Relaxed crystal structures

La4In2O (I4/mmm), relaxed in r2SCAN:
{"group": "I4/mmm", "cell": {"a": 4.925, "c": 17.489}, "sites": [["La", "4c", 0, 0.5, 0], ["La", "4e", 0, 0, 0.1757], ["In", "4e", 0, 0, 0.3627], ["O", "2a", 0, 0, 0]]}

La4In2O (I4/mmm), relaxed in PBEsol:
{"group": "I4/mmm", "cell": {"a": 4.889, "c": 16.836}, "sites": [["La", "4c", 0, 0.5, 0], ["La", "4e", 0, 0, 0.1707], ["In", "4e", 0, 0, 0.3621], ["O", "2a", 0, 0, 0]]}
